Relaxed structures: PbHfO3/Sr0.5Pb0.5ZrO3 on PbHfO3(001)

Each layer is strained to the substrate's lattice, and an alloy is one ordered cell. In a superlattice, the layers' middles were held while the interfaces relaxed.

Bulk Sr0.5Pb0.5ZrO3, strained in its (001) plane, started from a⁻a⁻c⁻ tilts (Sr0.5Pb0.5ZrO3), relaxed in r2SCAN:
{"group": "P2/c", "cell": {"a": 5.814, "b": 5.814, "c": 8.309, "beta": 90.34}, "sites": [["O", "2e", 0, 0.0528, 0.75], ["O", "2f", 0.5, 0.4445, 0.75], ["O", "4g", 0.2019, 0.2987, 0.0222], ["O", "4g", 0.2924, 0.2077, 0.4746], ["Pb", "2f", 0.5, 0.0102, 0.75], ["Sr", "2e", 0, 0.4953, 0.75], ["Zr", "2a", 0, 0, 0], ["Zr", "2b", 0.5, 0.5, 0]]}
